Relaxed structures from a DFT study of the reaction SiMe3(NMe2) → SiMe3* + NMe2* (dissociative adsorption) on bare wurtzite ZnO(10-10)

They can include metastable forms and reference structures, such as a clean host or a free molecule. Learned potentials proposed many of the starting structures, and made any amorphous part.

A slab (C5H15NO64SiZn64), relaxed in r2SCAN+rVV10 with the first 64 atoms held:
150
Lattice="12.9027 0 0 0 10.3924 0 0 0 27.5" pbc="T T F"
O 1.611 1.972 6
O 4.837 1.972 6
O 8.062 1.972 6
O 11.288 1.972 6
O 1.611 7.168 6
O 4.837 7.168 6
O 8.062 7.168 6
O 11.288 7.168 6
Zn 1.607 0.163 6.344
Zn 4.833 0.163 6.344
Zn 8.059 0.163 6.344
Zn 11.284 0.163 6.344
Zn 1.607 5.359 6.344
Zn 4.833 5.359 6.344
Zn 8.059 5.359 6.344
Zn 11.284 5.359 6.344
Zn 3.224 2.578 6.815
Zn 6.45 2.578 6.815
Zn 9.675 2.578 6.815
Zn 12.901 2.578 6.815
Zn 3.224 7.774 6.815
Zn 6.45 7.774 6.815
Zn 9.675 7.774 6.815
Zn 12.901 7.774 6.815
O 3.22 4.541 6.964
O 6.446 4.541 6.964
O 9.671 4.541 6.964
O 12.897 4.541 6.964
O 3.22 9.737 6.964
O 6.446 9.737 6.964
O 9.671 9.737 6.964
O 12.897 9.737 6.964
O 0.003 1.941 8.765
O 3.228 1.941 8.765
O 6.454 1.941 8.765
O 9.68 1.941 8.765
O 0.003 7.137 8.765
O 3.228 7.137 8.765
O 6.454 7.137 8.765
O 9.68 7.137 8.765
Zn -0.001 5.179 8.878
Zn 3.225 5.179 8.878
Zn 6.45 5.179 8.878
Zn 9.676 5.179 8.878
Zn -0.001 10.376 8.878
Zn 3.225 10.376 8.878
Zn 6.45 10.376 8.878
Zn 9.676 10.376 8.878
Zn 1.616 2.556 9.675
Zn 4.841 2.556 9.675
Zn 8.067 2.556 9.675
Zn 11.293 2.556 9.675
Zn 1.616 7.752 9.675
Zn 4.841 7.752 9.675
Zn 8.067 7.752 9.675
Zn 11.293 7.752 9.675
O 1.612 4.53 9.758
O 4.838 4.53 9.758
O 8.064 4.53 9.758
O 11.289 4.53 9.758
O 1.612 9.726 9.758
O 4.838 9.726 9.758
O 8.064 9.726 9.758
O 11.289 9.726 9.758
O 1.608 1.929 11.567
O 4.848 1.926 11.561
O 8.073 1.935 11.571
O 11.285 1.952 11.567
Zn 1.629 5.154 11.637
Zn 4.828 5.162 11.64
Zn 8.05 5.165 11.633
Zn 11.298 5.177 11.627
O 1.614 7.124 11.552
O 4.814 7.135 11.568
O 8.058 7.144 11.573
O 11.312 7.152 11.58
Zn 1.624 10.345 11.629
Zn 4.846 10.341 11.638
Zn 8.056 10.354 11.628
Zn 11.289 10.377 11.605
Zn 0.004 2.604 12.429
Zn 3.233 2.572 12.438
Zn 6.45 2.584 12.443
Zn 9.676 2.624 12.428
Zn 6.422 7.776 12.439
Zn 9.682 7.776 12.422
Zn 0.047 7.769 12.484
Zn 3.192 7.767 12.503
O 3.231 9.733 12.537
O 12.875 9.74 12.536
O 3.228 4.527 12.565
O 6.449 4.541 12.558
O -0.001 4.556 12.556
O 9.678 4.578 12.557
O 6.465 9.738 12.572
O 9.697 9.744 12.561
O 3.232 1.898 14.345
Zn 9.6 0.04 14.394
O 6.469 1.946 14.369
O 12.869 1.925 14.352
O 9.7 1.98 14.361
O 6.42 7.139 14.361
O 0.046 7.209 14.399
O 3.175 7.15 14.381
O 9.67 7.209 14.375
Zn 0.118 10.367 14.386
Zn 0.037 5.233 14.476
Zn 3.22 5.2 14.513
Zn 6.428 5.173 14.501
Zn 9.669 5.221 14.487
Zn 3.232 10.309 14.484
Zn 6.439 10.374 14.511
Zn 1.621 2.721 14.939
Zn 11.31 2.855 14.94
Zn 4.824 2.746 14.966
Zn 8.065 2.799 14.973
Zn 4.784 7.937 14.993
Zn 11.315 7.878 14.979
Zn 8.008 7.963 14.96
O 1.605 4.523 15.289
O 4.829 4.551 15.332
O 8.069 4.608 15.321
O 11.302 4.656 15.314
O 1.618 9.715 15.27
O 8.088 9.772 15.329
O 4.851 9.752 15.352
O 11.282 9.813 15.44
Zn 1.63 7.811 15.505
Si 11.263 10.071 17.119
H 8.879 0.378 17.227
H 9.956 1.793 17.228
H 0.415 5.622 17.346
H 0.819 10.385 17.261
H 12.868 1.545 17.357
N 1.663 7.305 17.358
H 11.94 7.72 17.546
H 10.157 7.869 17.527
C 9.83 0.769 17.597
C 12.84 0.494 17.668
H 2.914 8.942 17.733
C 11.09 8.353 17.834
C 1.178 6.097 17.964
H 1.979 5.354 18.11
C 2.575 8.019 18.21
H 3.463 7.417 18.468
H 9.784 0.837 18.688
H 12.893 0.487 18.761
H 11.089 8.364 18.928
H 0.757 6.31 18.962
H 2.097 8.279 19.171

A slab (C5H15NO64SiZn64), relaxed in r2SCAN+rVV10 with the first 64 atoms held:
150
Lattice="12.9027 0 0 0 10.3924 0 0 0 27.5" pbc="T T F"
O 1.611 1.972 6
O 4.837 1.972 6
O 8.062 1.972 6
O 11.288 1.972 6
O 1.611 7.168 6
O 4.837 7.168 6
O 8.062 7.168 6
O 11.288 7.168 6
Zn 1.607 0.163 6.344
Zn 4.833 0.163 6.344
Zn 8.059 0.163 6.344
Zn 11.284 0.163 6.344
Zn 1.607 5.359 6.344
Zn 4.833 5.359 6.344
Zn 8.059 5.359 6.344
Zn 11.284 5.359 6.344
Zn 3.224 2.578 6.815
Zn 6.45 2.578 6.815
Zn 9.675 2.578 6.815
Zn 12.901 2.578 6.815
Zn 3.224 7.774 6.815
Zn 6.45 7.774 6.815
Zn 9.675 7.774 6.815
Zn 12.901 7.774 6.815
O 3.22 4.541 6.964
O 6.446 4.541 6.964
O 9.671 4.541 6.964
O 12.897 4.541 6.964
O 3.22 9.737 6.964
O 6.446 9.737 6.964
O 9.671 9.737 6.964
O 12.897 9.737 6.964
O 0.003 1.941 8.765
O 3.228 1.941 8.765
O 6.454 1.941 8.765
O 9.68 1.941 8.765
O 0.003 7.137 8.765
O 3.228 7.137 8.765
O 6.454 7.137 8.765
O 9.68 7.137 8.765
Zn -0.001 5.179 8.878
Zn 3.225 5.179 8.878
Zn 6.45 5.179 8.878
Zn 9.676 5.179 8.878
Zn -0.001 10.376 8.878
Zn 3.225 10.376 8.878
Zn 6.45 10.376 8.878
Zn 9.676 10.376 8.878
Zn 1.616 2.556 9.675
Zn 4.841 2.556 9.675
Zn 8.067 2.556 9.675
Zn 11.293 2.556 9.675
Zn 1.616 7.752 9.675
Zn 4.841 7.752 9.675
Zn 8.067 7.752 9.675
Zn 11.293 7.752 9.675
O 1.612 4.53 9.758
O 4.838 4.53 9.758
O 8.064 4.53 9.758
O 11.289 4.53 9.758
O 1.612 9.726 9.758
O 4.838 9.726 9.758
O 8.064 9.726 9.758
O 11.289 9.726 9.758
O 1.609 1.927 11.565
O 4.85 1.924 11.559
O 8.074 1.935 11.568
O 11.286 1.951 11.565
Zn 1.627 5.153 11.641
Zn 4.827 5.164 11.642
Zn 8.05 5.167 11.634
Zn 11.301 5.177 11.629
O 1.613 7.123 11.551
O 4.811 7.136 11.569
O 8.057 7.145 11.572
O 11.31 7.15 11.576
Zn 1.625 10.342 11.633
Zn 4.846 10.34 11.639
Zn 8.057 10.354 11.629
Zn 11.29 10.376 11.606
Zn 0.005 2.6 12.431
Zn 3.235 2.572 12.437
Zn 6.451 2.584 12.443
Zn 9.677 2.625 12.425
Zn 6.419 7.775 12.443
Zn 9.683 7.772 12.425
Zn 0.046 7.768 12.488
Zn 3.187 7.761 12.516
O 3.234 9.727 12.531
O 12.875 9.739 12.532
O 3.228 4.526 12.562
O 6.449 4.541 12.555
O 9.678 4.578 12.554
O 12.901 4.551 12.554
O 6.467 9.737 12.569
O 9.697 9.741 12.556
O 3.24 1.887 14.338
Zn 9.606 0.036 14.39
O 6.472 1.944 14.365
O 12.865 1.915 14.351
O 9.703 1.976 14.352
O 3.166 7.147 14.394
O 6.419 7.139 14.364
O 0.035 7.201 14.39
O 9.667 7.206 14.375
Zn 0.115 10.355 14.39
Zn 0.041 5.231 14.482
Zn 3.216 5.199 14.52
Zn 6.429 5.172 14.501
Zn 9.668 5.219 14.487
Zn 3.237 10.298 14.483
Zn 6.444 10.371 14.51
Zn 1.625 2.699 14.932
Zn 11.313 2.85 14.942
Zn 4.826 2.741 14.962
Zn 8.07 2.792 14.973
Zn 4.776 7.93 14.999
Zn 11.314 7.864 14.997
Zn 8.007 7.963 14.962
O 1.605 4.5 15.274
O 4.829 4.546 15.324
O 8.068 4.602 15.316
O 11.3 4.651 15.31
O 1.623 9.704 15.252
O 4.858 9.747 15.346
O 8.094 9.773 15.328
O 11.281 9.805 15.435
Zn 1.609 7.804 15.544
Si 11.236 10.052 17.117
H 8.907 0.528 17.153
H 10.081 1.869 17.221
H 0.193 5.667 17.284
H 0.094 1.378 17.36
N 1.49 7.316 17.38
H 0.796 10.145 17.379
H 11.694 7.638 17.505
H 9.929 7.961 17.497
C 9.87 0.848 17.56
C 12.85 0.351 17.714
C 10.907 8.346 17.803
H 2.85 8.844 17.843
C 0.979 6.084 17.919
H 1.75 5.303 18.025
C 2.47 7.906 18.258
H 3.334 7.243 18.445
H 9.787 0.899 18.65
H 12.846 0.389 18.807
H 0.559 6.254 18.926
H 10.921 8.337 18.896
H 2.034 8.124 19.248

A slab (C5H15NO64SiZn64), relaxed in r2SCAN+rVV10 with the first 64 atoms held:
150
Lattice="12.9027 0 0 0 10.3924 0 0 0 27.5" pbc="T T F"
O 1.611 1.972 6
O 4.837 1.972 6
O 8.062 1.972 6
O 11.288 1.972 6
O 1.611 7.168 6
O 4.837 7.168 6
O 8.062 7.168 6
O 11.288 7.168 6
Zn 1.607 0.163 6.344
Zn 4.833 0.163 6.344
Zn 8.059 0.163 6.344
Zn 11.284 0.163 6.344
Zn 1.607 5.359 6.344
Zn 4.833 5.359 6.344
Zn 8.059 5.359 6.344
Zn 11.284 5.359 6.344
Zn 3.224 2.578 6.815
Zn 6.45 2.578 6.815
Zn 9.675 2.578 6.815
Zn 12.901 2.578 6.815
Zn 3.224 7.774 6.815
Zn 6.45 7.774 6.815
Zn 9.675 7.774 6.815
Zn 12.901 7.774 6.815
O 3.22 4.541 6.964
O 6.446 4.541 6.964
O 9.671 4.541 6.964
O 12.897 4.541 6.964
O 3.22 9.737 6.964
O 6.446 9.737 6.964
O 9.671 9.737 6.964
O 12.897 9.737 6.964
O 0.003 1.941 8.765
O 3.228 1.941 8.765
O 6.454 1.941 8.765
O 9.68 1.941 8.765
O 0.003 7.137 8.765
O 3.228 7.137 8.765
O 6.454 7.137 8.765
O 9.68 7.137 8.765
Zn -0.001 5.179 8.878
Zn 3.225 5.179 8.878
Zn 6.45 5.179 8.878
Zn 9.676 5.179 8.878
Zn -0.001 10.376 8.878
Zn 3.225 10.376 8.878
Zn 6.45 10.376 8.878
Zn 9.676 10.376 8.878
Zn 1.616 2.556 9.675
Zn 4.841 2.556 9.675
Zn 8.067 2.556 9.675
Zn 11.293 2.556 9.675
Zn 1.616 7.752 9.675
Zn 4.841 7.752 9.675
Zn 8.067 7.752 9.675
Zn 11.293 7.752 9.675
O 1.612 4.53 9.758
O 4.838 4.53 9.758
O 8.064 4.53 9.758
O 11.289 4.53 9.758
O 1.612 9.726 9.758
O 4.838 9.726 9.758
O 8.064 9.726 9.758
O 11.289 9.726 9.758
O 1.608 1.929 11.568
O 4.849 1.926 11.562
O 8.073 1.935 11.571
O 11.286 1.952 11.568
Zn 1.629 5.154 11.637
Zn 4.829 5.162 11.64
Zn 8.05 5.165 11.633
Zn 11.299 5.177 11.627
O 1.614 7.124 11.553
O 4.814 7.135 11.568
O 8.057 7.143 11.572
O 11.312 7.151 11.58
Zn 1.625 10.345 11.629
Zn 4.847 10.341 11.637
Zn 8.056 10.354 11.627
Zn 11.289 10.377 11.604
Zn 0.004 2.603 12.43
Zn 3.235 2.573 12.438
Zn 6.451 2.584 12.444
Zn 9.676 2.625 12.426
Zn 6.422 7.777 12.439
Zn 9.681 7.775 12.42
Zn 0.047 7.77 12.484
Zn 3.191 7.767 12.504
O 3.232 9.733 12.537
O 12.876 9.741 12.537
O 3.228 4.528 12.566
O 6.449 4.542 12.56
O -0.001 4.556 12.557
O 9.678 4.578 12.559
O 6.466 9.738 12.574
O 9.697 9.744 12.561
O 3.234 1.898 14.345
Zn 9.6 0.042 14.391
O 6.469 1.947 14.369
O 12.87 1.927 14.355
O 9.702 1.981 14.36
O 6.422 7.14 14.362
O 0.043 7.209 14.398
O 3.175 7.152 14.383
O 9.666 7.209 14.374
Zn 0.119 10.369 14.386
Zn 0.038 5.234 14.477
Zn 3.22 5.202 14.515
Zn 6.429 5.174 14.503
Zn 9.668 5.221 14.488
Zn 3.234 10.309 14.484
Zn 6.44 10.376 14.513
Zn 1.624 2.722 14.937
Zn 11.311 2.859 14.941
Zn 4.826 2.748 14.965
Zn 8.067 2.798 14.974
Zn 4.784 7.938 14.989
Zn 11.311 7.879 14.973
Zn 8.007 7.967 14.961
O 1.605 4.523 15.292
O 4.829 4.553 15.334
O 8.069 4.607 15.324
O 11.302 4.659 15.318
O 1.619 9.715 15.268
O 8.091 9.776 15.333
O 4.852 9.752 15.354
O 11.284 9.813 15.439
Zn 1.624 7.813 15.505
Si 11.258 10.062 17.118
H 8.895 0.44 17.202
H 10.015 1.824 17.232
H 0.339 5.655 17.325
H 0.821 10.29 17.304
H 0.023 1.477 17.367
N 1.655 7.287 17.35
H 11.843 7.679 17.525
H 10.069 7.902 17.518
C 9.852 0.8 17.588
C 12.852 0.432 17.69
H 2.979 8.862 17.733
C 11.023 8.346 17.822
C 1.122 6.094 17.946
H 1.892 5.318 18.084
C 2.612 7.944 18.199
H 3.479 7.301 18.425
H 9.792 0.858 18.679
H 12.883 0.434 18.784
H 0.709 6.315 18.945
H 11.032 8.351 18.916
H 2.165 8.205 19.173

A slab (C5H15NO64SiZn64), relaxed in r2SCAN+rVV10 with the first 64 atoms held:
150
Lattice="12.9027 0 0 0 10.3924 0 0 0 27.5" pbc="T T F"
O 1.611 1.972 6
O 4.837 1.972 6
O 8.062 1.972 6
O 11.288 1.972 6
O 1.611 7.168 6
O 4.837 7.168 6
O 8.062 7.168 6
O 11.288 7.168 6
Zn 1.607 0.163 6.344
Zn 4.833 0.163 6.344
Zn 8.059 0.163 6.344
Zn 11.284 0.163 6.344
Zn 1.607 5.359 6.344
Zn 4.833 5.359 6.344
Zn 8.059 5.359 6.344
Zn 11.284 5.359 6.344
Zn 3.224 2.578 6.815
Zn 6.45 2.578 6.815
Zn 9.676 2.578 6.815
Zn 12.901 2.578 6.815
Zn 3.224 7.774 6.815
Zn 6.45 7.774 6.815
Zn 9.676 7.774 6.815
Zn 12.901 7.774 6.815
O 3.22 4.541 6.964
O 6.446 4.541 6.964
O 9.672 4.541 6.964
O 12.897 4.541 6.964
O 3.22 9.737 6.964
O 6.446 9.737 6.964
O 9.672 9.737 6.964
O 12.897 9.737 6.964
O 0.003 1.941 8.765
O 3.228 1.941 8.765
O 6.454 1.941 8.765
O 9.68 1.941 8.765
O 0.003 7.137 8.765
O 3.228 7.137 8.765
O 6.454 7.137 8.765
O 9.68 7.137 8.765
Zn -0.001 5.179 8.878
Zn 3.225 5.179 8.878
Zn 6.45 5.179 8.878
Zn 9.676 5.179 8.878
Zn -0.001 10.376 8.878
Zn 3.225 10.376 8.878
Zn 6.45 10.376 8.878
Zn 9.676 10.376 8.878
Zn 1.616 2.556 9.675
Zn 4.841 2.556 9.675
Zn 8.067 2.556 9.675
Zn 11.293 2.556 9.675
Zn 1.616 7.752 9.675
Zn 4.841 7.752 9.675
Zn 8.067 7.752 9.675
Zn 11.293 7.752 9.675
O 1.612 4.53 9.758
O 4.838 4.53 9.758
O 8.064 4.53 9.758
O 11.289 4.53 9.758
O 1.612 9.726 9.758
O 4.838 9.726 9.758
O 8.064 9.726 9.758
O 11.289 9.726 9.758
O 11.272 1.943 11.548
O 1.627 7.128 11.544
O 11.277 7.132 11.536
O 1.63 1.914 11.551
O 4.843 1.922 11.562
O 8.061 1.923 11.551
Zn 1.627 5.162 11.636
Zn 4.834 5.168 11.643
Zn 8.06 5.191 11.635
Zn 11.302 5.171 11.628
O 4.82 7.146 11.593
O 8.11 7.167 11.612
Zn 1.624 10.333 11.641
Zn 8.061 10.336 11.636
Zn 11.266 10.371 11.608
Zn 4.829 10.333 11.653
Zn 0.009 2.549 12.406
Zn 6.452 2.578 12.442
Zn 9.661 2.644 12.39
Zn 0.001 7.796 12.408
Zn 3.231 2.567 12.452
O 0.006 4.497 12.495
O 6.456 4.541 12.543
Zn 3.18 7.753 12.543
Zn 6.453 7.777 12.457
O 9.69 9.706 12.547
O 12.866 9.765 12.528
O 3.231 4.529 12.557
O 9.679 4.596 12.561
Zn 9.755 7.734 12.573
O 3.22 9.717 12.56
O 6.456 9.739 12.563
O 12.844 7.156 14.2
O 9.674 1.926 14.256
O 12.888 1.875 14.316
O 3.208 1.886 14.359
O 6.478 1.94 14.365
Zn 0.01 5.224 14.382
O 6.465 7.148 14.388
Zn 0.042 10.303 14.422
Zn 9.6 10.363 14.379
Zn 3.218 5.176 14.509
Zn 6.447 5.171 14.491
Zn 9.715 5.269 14.507
O 3.146 7.143 14.461
Zn 3.165 10.284 14.526
Zn 6.44 10.356 14.511
O 9.862 7.261 14.565
Zn 1.59 2.732 14.933
Zn 4.823 2.72 14.947
Zn 8.095 2.792 14.948
Zn 11.29 2.762 14.858
Zn 4.803 7.927 14.987
Zn 8.111 7.903 15.005
O 11.318 4.55 15.25
O 1.579 4.54 15.261
O 4.839 4.535 15.296
O 8.097 4.609 15.284
O 1.559 9.647 15.299
O 4.827 9.749 15.319
O 8.071 9.737 15.321
Zn 1.467 7.711 15.392
O 11.219 9.915 15.548
Zn 11.556 7.767 15.554
H 8.661 1.096 16.803
H 9.84 2.465 16.872
H 12.48 5.346 16.887
N 0.152 7.398 16.939
Si 10.965 0.167 17.087
H 0.502 0.755 17.079
C 9.599 1.46 17.233
H 12.387 2.152 17.479
C 12.518 1.075 17.631
C 12.878 6.083 17.581
H 0.872 9.278 17.563
H 9.257 9.036 17.87
H 0.928 5.713 17.977
C 0.603 8.318 17.99
H 10.819 8.222 18.052
C 10.304 9.178 18.158
H 9.433 1.572 18.312
H 12.177 6.167 18.425
H 1.499 7.906 18.474
H 12.719 0.928 18.695
H 12.759 8.456 18.782
H 10.318 9.449 19.216
